Relaxed structures from a DFT study of an interstitial O2 molecule in amorphous In-Zn oxide (In:Zn = 5:1)

They can include metastable forms and reference structures, such as a clean host or a free molecule. Learned potentials proposed many of the starting structures, and made any amorphous part.

A periodic cell (In60O104Zn12, charge -1, net moment 1 μB), relaxed in HSE06:
176
Lattice="13.2377 0 0 0 13.2377 0 0 0 13.2377" pbc="T T T"
O 0.411 8.754 0.022
O 11.5 0.036 0.069
In 3.154 12.723 0.112
O 1.144 12.395 0.159
In 3.091 5.085 0.426
O 11.26 7.129 0.381
In 5.637 8.225 0.397
O 5.012 11.808 0.468
O 6.593 1.443 0.639
In 0.109 6.688 0.634
In 0.232 3.456 0.681
O 11.588 12.122 0.679
In 7.021 12.728 0.725
O 3.531 1.331 0.836
O 3.617 8.922 0.793
In 9.005 7.172 0.94
O 8.781 11.638 1.004
O 7.558 4.134 1.176
In 11.704 9.234 1.175
O 4.663 3.728 1.259
In 10.632 1.529 1.46
In 5.912 5.345 1.637
O 2.017 3.738 1.689
O 6.966 7.113 1.729
O 12.669 1.973 1.812
O 1.931 6.515 1.8
O 6.234 9.59 1.897
Zn 0.923 11.512 1.875
O 12.92 5.084 2.074
O 9.608 8.969 2.075
In 6.844 2.624 2.396
O 2.779 11.858 2.42
O 12.597 10.639 2.501
In 4.768 11.034 2.503
In 3.469 2.423 2.563
In 2.989 8.101 2.622
O 10.163 3.146 2.709
O 9.446 6.185 2.739
In 8.189 10.482 2.656
O 6.752 12.029 2.734
O 12.049 7.821 2.803
In 11.065 4.954 2.877
O 4.507 6.626 3.014
O 10.896 0.424 3.22
O 8.017 1.218 3.3
In 1.465 4.887 3.345
O 5.248 1.708 3.535
In 5.999 8.133 3.467
O 6.35 4.47 3.559
O 2.02 1.395 3.773
In 12.97 1.514 3.78
O 4.265 9.357 3.847
In 11.545 11.788 3.899
In 10.334 8.431 3.952
O 1.675 9.027 3.951
O 3.282 3.981 4.21
In 8.12 5.474 4.157
O 9.773 10.621 4.196
In 9.622 1.906 4.348
In 6.6 0.111 4.374
In 0.112 7.84 4.36
O 4.827 12.099 4.449
In 2.882 12.858 4.391
O 0.008 12.858 4.539
O 7.166 9.519 4.572
O 0.491 3.393 4.668
O 1.227 6.229 4.844
O 11.31 5.27 4.906
In 4.757 5.443 4.856
O 6.573 6.751 4.975
O 8.706 3.757 5.137
O 9.221 7.191 5.242
O 11.492 2.116 5.353
Zn 5.11 2.353 5.379
Zn 5.835 10.753 5.498
O 11.79 8.365 5.558
In 2.792 9.605 5.619
In 2.201 2.646 5.659
O 2.141 11.558 5.784
O 9.477 0.255 5.863
O 3.671 1.177 5.982
O 7.247 12.023 6.035
O 6.78 1.6 6.067
In 12.302 3.897 6.103
In 7.665 8.229 6.16
O 11.651 11.191 6.151
In 9.393 11.35 6.232
O 5.427 4.029 6.336
O 3.767 6.703 6.304
In 10.738 6.486 6.504
In 0.297 12.381 6.568
O 4.641 9.796 6.675
In 7.604 3.508 6.821
In 1.777 6.088 6.848
O 1.405 8.436 7.039
O 1.178 1.133 7.096
In 10.728 1.286 7.149
O 2.482 4.112 7.127
O 9 9.497 7.116
O 12.749 5.633 7.158
In 12.44 9.533 7.306
In 7.771 0.405 7.403
Zn 4.847 7.839 7.39
Zn 3.047 0.615 7.73
O 9.236 5.192 7.707
O 6.707 7.504 7.811
O 8.98 2.21 7.878
O 11.816 2.935 7.989
O 12.07 0.057 8.115
O 11.309 7.782 8.063
O 0.588 10.96 8.077
In 4.355 3.902 8.173
O 9.149 12.229 8.305
Zn 4.49 10.672 8.442
O 6.695 4.029 8.681
In 0.105 1.68 8.828
O 3.332 12.245 8.79
In 7.612 5.96 8.892
O 3.849 2.006 9.015
Zn 10.026 3.749 8.964
O 1.327 6.397 9.009
O 4.058 8.743 8.991
In 9.694 8.932 8.971
In 12.449 6.336 9.108
In 2.047 8.348 9.115
O 6.835 0.714 9.338
O 11.378 10.095 9.279
In 11.134 12.153 9.592
O 4.067 5.322 9.654
O 5.735 11.492 9.707
Zn 4.882 0.245 9.763
Zn 7.244 2.563 9.947
O 1.08 3.476 9.915
O 9.008 7.214 9.896
In 1.569 11.636 9.872
In 7.807 12.035 10.003
O 11.36 4.848 10.077
O 1.314 0.523 10.176
O 8.491 9.971 10.403
Zn 4.661 7.545 10.464
O 1.178 9.586 10.49
O 11.854 1.464 10.647
O 9.054 3.011 10.599
O 6.361 6.52 10.552
In 2.215 5.351 10.65
In 2.566 2.13 10.864
O 12.175 7.43 10.854
O 12.816 11.75 10.875
O 9.66 12.621 10.994
In 12.553 3.389 11.097
O 2.823 7.455 11.142
In 7.59 8.126 11.119
In 12.419 9.525 11.181
Zn 9.942 1.318 11.338
Zn 5.301 4.959 11.285
O 4.11 0.751 11.533
O 6.396 3.363 11.625
O 5.606 8.932 11.679
O 3.107 11.037 11.712
In 5.226 10.992 11.703
In 10.875 6.051 11.828
O 3.496 3.813 11.869
In 0 0.245 12.022
O 7.167 11.807 12.028
O 0.787 2.201 12.32
In 2.318 9.124 12.369
O 8.969 5.758 12.534
In 9.06 10.66 12.459
In 8.377 3.693 12.594
O 1.245 5.381 12.568
O 10.957 9.86 12.571
O 11.863 4.31 12.775
In 4.98 2.273 12.86
O 8.135 8.694 12.973
O 9.504 1.995 13.086
O 4.873 6.173 13.129

A periodic cell (In60O102Zn12), relaxed in r2SCAN:
174
Lattice="13.2377 0 0 0 13.2377 0 0 0 13.2377" pbc="T T T"
O 5.029 6.163 0.03
In 3.022 5.534 0.198
O 11.044 7.173 0.21
O 0.955 12.387 0.272
In 3 12.677 0.283
In 5.59 8.234 0.361
O 6.916 1.411 0.505
O 4.942 11.822 0.556
In 13.047 6.657 0.709
O 3.45 1.357 0.788
In 0.597 3.374 0.77
O 3.571 8.947 0.828
In 6.986 12.636 0.783
In 8.909 6.984 0.982
In 11.596 9.236 1.125
O 8.851 11.732 1.188
In 10.961 1.541 1.32
O 5.034 3.423 1.337
O 7.745 4.131 1.261
O 2.359 3.993 1.611
O 1.787 6.62 1.563
In 5.924 5.266 1.713
O 12.937 1.935 1.868
O 9.562 8.885 2.035
O 6.19 9.443 1.966
Zn 0.86 11.47 2.022
O 12.932 4.912 2.081
O 7.201 6.821 2.336
O 12.378 10.778 2.327
In 6.862 2.563 2.382
In 4.728 10.943 2.541
O 2.725 11.847 2.451
In 3.562 2.435 2.561
O 10.137 2.973 2.582
O 12.194 7.76 2.634
In 2.89 8.061 2.62
In 8.176 10.376 2.704
O 9.71 6.145 2.786
O 6.708 11.905 2.76
In 11.112 4.682 3.001
O 4.398 6.555 3.001
O 11.021 0.424 3.163
O 7.99 1.102 3.289
In 1.524 4.871 3.335
O 5.239 1.558 3.568
O 6.301 4.351 3.635
In 5.926 8.044 3.571
O 2.065 1.401 3.78
In 10.319 8.082 3.796
O 1.554 9.195 3.781
In 13.039 1.426 3.853
O 4.183 9.276 3.881
In 11.482 11.767 3.936
In 8.048 5.495 4.029
O 3.303 3.928 4.242
O 9.73 10.599 4.202
In 9.632 1.795 4.279
In 6.59 0.024 4.402
In 0.124 7.877 4.371
O 4.801 11.986 4.5
In 2.918 12.88 4.455
O 7.093 9.485 4.645
O 0.045 12.741 4.577
O 0.542 3.399 4.669
O 1.403 6.33 4.717
O 11.431 5.253 4.948
In 4.728 5.402 4.919
O 8.786 3.773 5.057
O 6.461 6.687 5.126
O 9.117 7.059 5.229
O 11.516 2.112 5.315
Zn 5.165 2.306 5.386
O 11.667 8.245 5.444
In 2.768 9.62 5.503
Zn 5.812 10.699 5.616
In 2.239 2.632 5.705
O 9.52 0.2 5.838
O 2.184 11.571 5.88
O 3.708 1.144 6.044
O 6.858 1.6 6.055
O 7.213 11.995 6.1
In 12.382 3.853 6.153
In 7.627 8.165 6.202
O 11.66 11.158 6.184
In 9.326 11.288 6.21
O 5.447 3.973 6.359
O 3.758 6.7 6.37
In 10.626 6.368 6.508
In 0.332 12.284 6.65
O 1.234 8.409 6.662
O 4.565 9.747 6.746
In 7.68 3.536 6.787
In 1.778 6.097 6.821
O 9.085 9.392 7.047
O 1.175 1.143 7.137
In 10.774 1.264 7.115
O 2.475 4.116 7.175
O 12.86 5.605 7.18
In 12.242 9.429 7.214
In 7.796 0.408 7.439
Zn 4.808 7.814 7.503
Zn 3.02 0.603 7.788
O 9.192 5.156 7.793
O 9.034 2.203 7.89
O 6.695 7.565 7.943
O 11.792 2.949 7.999
O 11.224 7.664 8.036
O 12.148 0.019 8.09
In 4.395 3.877 8.188
O 0.665 10.661 8.159
O 9.156 12.176 8.295
Zn 4.425 10.649 8.486
O 6.705 3.989 8.709
In 1.767 8.774 8.694
O 3.25 12.216 8.821
In 0.117 1.739 8.91
Zn 10.037 3.665 9.03
In 7.534 5.944 8.994
O 1.349 6.667 8.994
In 9.63 8.898 8.973
O 3.81 2.015 9.067
In 12.485 6.286 9.113
O 3.812 8.692 9.053
O 11.346 10.047 9.226
O 6.827 0.693 9.346
In 11.088 12.103 9.458
O 4.069 5.367 9.613
O 5.636 11.518 9.727
Zn 4.88 0.273 9.759
Zn 7.194 2.52 9.999
O 1.001 3.529 9.995
O 8.977 7.21 10.056
In 1.617 11.659 10.08
In 7.745 11.972 10.055
O 11.295 4.877 10.217
O 8.29 9.931 10.179
O 1.311 0.527 10.28
In 2.143 5.3 10.459
Zn 4.415 7.474 10.487
O 11.95 1.582 10.557
O 6.242 6.582 10.579
O 1.262 9.507 10.579
O 9.002 2.869 10.688
O 12.079 7.545 10.722
O 12.748 11.744 10.853
O 9.64 12.753 10.883
In 2.548 2.14 10.974
In 7.375 8.325 11.092
In 12.45 9.556 11.192
Zn 5.294 4.953 11.277
Zn 10.186 1.428 11.408
In 12.444 3.503 11.395
O 4.16 0.785 11.53
In 10.474 6.48 11.488
O 6.366 3.378 11.641
O 5.32 8.991 11.628
O 2.783 6.989 11.722
O 2.983 11.123 11.841
In 5.132 11.09 11.751
O 3.317 4.027 11.896
In 13.078 0.233 12.1
O 7.112 11.853 12.065
O 0.748 2.157 12.365
In 2.244 9.035 12.432
O 0.338 5.031 12.55
O 8.908 5.688 12.505
O 10.917 10.003 12.537
In 8.518 3.67 12.646
In 9.867 11.73 12.704
O 10.697 2.928 12.842
In 5.118 2.139 12.884
O 11.129 0.171 13.015
O 7.638 8.212 13.092
O 0.248 8.737 13.169

A periodic cell (In60O104Zn12, charge -2), relaxed in r2SCAN:
176
Lattice="13.2377 0 0 0 13.2377 0 0 0 13.2377" pbc="T T T"
O 1.167 12.407 0.022
In 2.86 4.973 0.309
O 11.165 7.3 0.314
In 13.217 6.512 0.409
In 5.526 8.19 0.387
O 5.007 11.868 0.42
O 12.057 1.046 0.527
In 6.998 12.832 0.709
O 3.466 1.393 0.814
O 6.459 1.504 0.807
O 3.597 9.071 0.816
In 13.103 2.848 0.905
In 8.983 7.218 1.007
O 7.359 4.151 1.139
In 11.774 9.36 1.101
O 9 12.008 1.085
In 10.154 0.716 1.313
O 4.426 3.822 1.255
O 1.96 6.625 1.252
O 10.168 3.582 1.353
In 5.762 5.36 1.635
O 1.717 3.69 1.668
O 6.912 7.111 1.717
O 6.189 9.605 1.84
Zn 0.912 11.7 1.785
O 9.375 9.02 2.171
O 12.429 11.122 2.18
O 9.463 2.643 2.263
In 4.66 11 2.408
O 2.718 11.918 2.401
In 6.968 2.655 2.509
O 12.918 5.916 2.522
In 2.856 8.007 2.523
In 3.392 2.454 2.57
In 11.118 4.88 2.746
In 8.127 10.569 2.689
O 6.68 12.036 2.669
O 9.488 6.172 2.766
O 12.499 3.182 2.854
O 11.914 8.461 2.891
O 4.43 6.625 2.978
O 10.982 0.426 3.252
O 7.98 1.041 3.362
In 5.939 8.166 3.436
O 5.231 1.755 3.545
In 1.118 4.558 3.458
O 6.304 4.501 3.571
O 1.921 1.408 3.762
O 4.159 9.332 3.775
O 1.533 8.827 3.892
In 12.916 1.536 4.03
In 10.226 8.567 4.037
In 11.621 11.745 3.987
In 8.085 5.527 4.138
In 13.203 7.476 4.105
O 3.223 3.92 4.246
O 9.738 10.728 4.244
In 9.601 1.783 4.348
In 6.454 0.098 4.393
O 4.75 12.06 4.4
In 2.789 12.848 4.392
O 7.115 9.564 4.569
O 0.024 12.874 4.689
In 4.662 5.469 4.841
O 1.316 6.102 4.809
O 11.277 5.224 4.87
O 8.7 3.714 5.016
O 6.502 6.799 4.966
O 0.525 3.299 5.13
O 9.157 7.199 5.273
O 11.354 2.124 5.446
Zn 5.11 2.44 5.36
O 11.828 8.22 5.536
In 2.741 9.476 5.513
Zn 5.763 10.758 5.49
O 2.111 11.461 5.754
O 9.449 0.232 5.901
In 2.296 2.666 5.872
O 3.714 1.136 5.984
O 6.758 1.645 6.069
O 7.158 12.032 6.086
In 12.152 3.91 6.225
O 3.728 6.861 6.228
In 7.593 8.254 6.171
O 11.686 11.136 6.188
O 5.496 4.104 6.316
In 9.365 11.362 6.28
In 10.76 6.523 6.465
O 4.609 9.781 6.649
In 0.365 12.383 6.704
In 7.681 3.542 6.806
In 1.775 6.11 6.822
O 1.372 8.468 7.041
O 8.979 9.492 7.125
O 1.233 1.144 7.244
O 2.666 4.216 7.233
O 12.749 5.652 7.196
In 12.553 9.458 7.242
In 10.655 1.261 7.26
In 7.697 0.425 7.422
Zn 4.867 7.849 7.393
Zn 3.11 0.626 7.778
O 9.289 5.17 7.751
O 8.919 2.2 7.942
O 6.728 7.485 7.868
O 11.719 2.965 8.085
O 11.309 7.783 8.068
O 12.098 0.107 8.172
In 4.542 3.933 8.23
O 0.647 10.959 8.176
O 9.185 12.276 8.315
Zn 4.53 10.706 8.407
O 6.76 4.028 8.703
O 3.41 12.276 8.822
O 1.378 6.487 8.95
In 0.077 1.779 8.963
O 3.954 2.024 9.02
In 7.688 5.958 8.963
O 4.139 8.796 8.988
In 9.755 8.949 8.972
Zn 10.15 3.8 9.109
In 12.506 6.392 9.143
In 2.102 8.46 9.094
O 11.449 10.094 9.268
O 6.884 0.75 9.415
O 4.275 5.458 9.631
In 11.166 12.119 9.577
O 5.806 11.503 9.706
Zn 4.944 0.278 9.782
O 1.168 3.501 9.854
Zn 7.338 2.605 10.035
O 9.151 7.213 10.031
In 1.633 11.704 9.974
In 7.863 12.084 10.032
O 1.348 0.566 10.239
O 11.465 4.941 10.261
Zn 4.742 7.553 10.422
O 8.546 10.016 10.371
In 2.387 5.412 10.471
O 1.216 9.64 10.512
O 6.482 6.582 10.602
O 9.147 3.122 10.677
O 11.953 1.759 10.758
O 12.143 7.57 10.83
In 2.621 2.155 10.858
O 12.813 11.857 10.906
O 9.744 12.646 11.016
O 2.898 7.533 11.079
In 7.636 8.233 11.166
In 12.476 9.628 11.213
Zn 10.08 1.412 11.311
In 12.906 3.764 11.373
Zn 5.433 5.043 11.414
O 4.18 0.772 11.545
O 6.454 3.384 11.662
In 10.613 6.379 11.659
O 5.65 8.959 11.691
In 5.25 11.009 11.693
O 3.135 11.07 11.665
O 3.571 3.849 11.793
In 13.148 0.376 12.082
O 1.165 5.38 12.134
O 7.238 11.799 12.097
O 0.942 2.287 12.392
In 2.302 9.111 12.377
In 9.134 10.816 12.497
O 8.915 5.762 12.61
O 11.076 10.23 12.616
In 8.529 3.62 12.793
O 9.098 1.537 12.95
In 4.985 2.371 12.897
O 8.342 8.825 12.959
O 4.842 6.188 13.06
O 0.337 8.794 13.147
O 12.166 4.551 13.195
In 3.168 12.804 13.225

A periodic cell (In60O104Zn12, charge -2), relaxed in HSE06:
176
Lattice="13.2377 0 0 0 13.2377 0 0 0 13.2377" pbc="T T T"
O 1.203 12.434 0.016
In 2.864 4.957 0.316
O 11.222 7.293 0.306
In 13.223 6.456 0.437
In 5.469 8.158 0.395
O 5.003 11.852 0.42
O 12.079 1.029 0.53
In 6.993 12.797 0.714
O 3.497 1.385 0.827
O 6.466 1.464 0.792
O 3.56 9.024 0.799
In 13.133 2.818 0.916
In 8.991 7.207 1.027
O 7.323 4.101 1.098
In 11.887 9.36 1.078
O 9 12.005 1.082
In 10.166 0.729 1.3
O 4.425 3.817 1.263
O 1.944 6.574 1.304
O 10.141 3.569 1.403
In 5.773 5.344 1.626
O 1.723 3.68 1.686
O 6.889 7.104 1.662
O 6.151 9.588 1.832
Zn 0.94 11.736 1.779
O 12.477 11.106 2.212
O 9.454 2.633 2.272
O 9.256 8.944 2.27
In 4.66 10.998 2.423
O 2.74 11.919 2.429
In 6.947 2.631 2.488
O 12.9 5.902 2.549
In 2.863 7.986 2.522
In 3.387 2.449 2.573
O 9.46 6.097 2.741
In 8.113 10.558 2.707
O 6.684 12.018 2.674
In 11.118 4.858 2.771
O 12.509 3.17 2.851
O 11.888 8.456 2.865
O 4.443 6.623 2.977
O 10.956 0.429 3.238
O 7.952 1.058 3.392
In 5.944 8.157 3.42
O 5.22 1.744 3.543
In 1.122 4.561 3.463
O 6.317 4.49 3.55
O 1.913 1.4 3.76
O 4.152 9.324 3.769
O 1.544 8.792 3.886
In 12.904 1.558 4.049
In 11.606 11.768 3.972
In 8.096 5.504 4.148
In 13.195 7.481 4.083
In 10.243 8.605 4.059
O 3.216 3.92 4.25
O 9.741 10.744 4.242
In 9.586 1.776 4.348
In 6.456 0.09 4.403
O 4.758 12.066 4.407
In 2.814 12.87 4.396
O 7.088 9.55 4.579
O 13.194 12.912 4.716
In 4.683 5.452 4.827
O 1.264 6.09 4.83
O 11.247 5.208 4.889
O 6.527 6.787 4.931
O 8.674 3.705 5.049
O 0.516 3.301 5.135
O 9.185 7.203 5.262
O 11.328 2.151 5.44
Zn 5.098 2.415 5.36
O 11.844 8.225 5.517
In 2.719 9.521 5.488
Zn 5.761 10.753 5.5
O 2.069 11.485 5.711
O 9.459 0.23 5.911
In 2.283 2.678 5.873
O 3.678 1.146 5.989
O 6.729 1.614 6.096
In 7.618 8.238 6.147
O 7.167 12.029 6.08
In 12.15 3.921 6.23
O 3.744 6.8 6.232
O 11.675 11.125 6.18
O 5.477 4.083 6.313
In 9.371 11.365 6.287
In 10.773 6.537 6.465
O 4.566 9.798 6.643
In 0.339 12.41 6.696
In 7.644 3.506 6.811
In 1.785 6.109 6.815
O 1.389 8.497 7.045
O 8.979 9.49 7.115
O 2.648 4.211 7.239
O 12.728 5.659 7.208
In 12.561 9.475 7.228
O 1.207 1.155 7.258
In 10.642 1.297 7.252
In 7.701 0.406 7.428
Zn 4.857 7.865 7.358
Zn 3.083 0.653 7.799
O 9.313 5.206 7.783
O 6.726 7.474 7.817
O 8.894 2.186 7.933
O 11.326 7.821 8.047
O 11.714 2.979 8.083
O 12.059 0.135 8.176
In 4.526 3.94 8.222
O 0.617 10.998 8.155
O 9.154 12.255 8.318
Zn 4.522 10.705 8.424
O 6.758 4.051 8.685
O 3.401 12.281 8.818
In 7.686 5.982 8.94
O 1.375 6.493 8.943
In 0.062 1.79 8.974
O 3.95 2.039 9.021
O 4.144 8.786 8.976
In 9.757 8.967 8.964
Zn 10.168 3.855 9.125
In 12.502 6.42 9.138
In 2.113 8.452 9.089
O 11.433 10.118 9.278
O 6.887 0.734 9.416
O 4.264 5.437 9.642
In 11.161 12.132 9.571
O 5.8 11.498 9.735
Zn 4.944 0.28 9.792
O 1.165 3.504 9.871
In 1.621 11.721 9.944
Zn 7.343 2.614 10.02
O 9.148 7.237 10.02
In 7.86 12.072 10.046
O 1.353 0.577 10.228
O 11.497 4.981 10.293
Zn 4.755 7.564 10.42
O 8.547 10.014 10.375
In 2.382 5.423 10.473
O 1.22 9.661 10.472
O 6.496 6.597 10.589
O 9.152 3.135 10.668
O 11.973 1.779 10.769
O 12.119 7.621 10.793
In 2.621 2.165 10.858
O 12.817 11.879 10.895
O 9.745 12.653 11.002
O 2.901 7.551 11.06
In 7.655 8.234 11.187
In 12.483 9.656 11.194
Zn 10.088 1.426 11.294
In 12.921 3.769 11.389
Zn 5.43 5.034 11.401
O 4.171 0.789 11.548
In 10.616 6.439 11.649
O 6.447 3.375 11.65
O 5.679 8.946 11.725
In 5.265 10.985 11.71
O 3.155 11.058 11.659
O 3.561 3.838 11.807
In 13.166 0.383 12.078
O 1.184 5.395 12.138
O 7.255 11.769 12.111
In 2.309 9.133 12.343
O 0.955 2.28 12.395
In 9.169 10.812 12.503
O 8.963 5.759 12.624
O 11.118 10.247 12.638
In 8.547 3.63 12.787
O 9.142 1.571 12.948
In 4.998 2.374 12.906
O 8.463 8.805 12.935
O 4.819 6.165 13.058
O 0.374 8.81 13.118
O 12.221 4.507 13.226
In 3.196 12.822 13.202
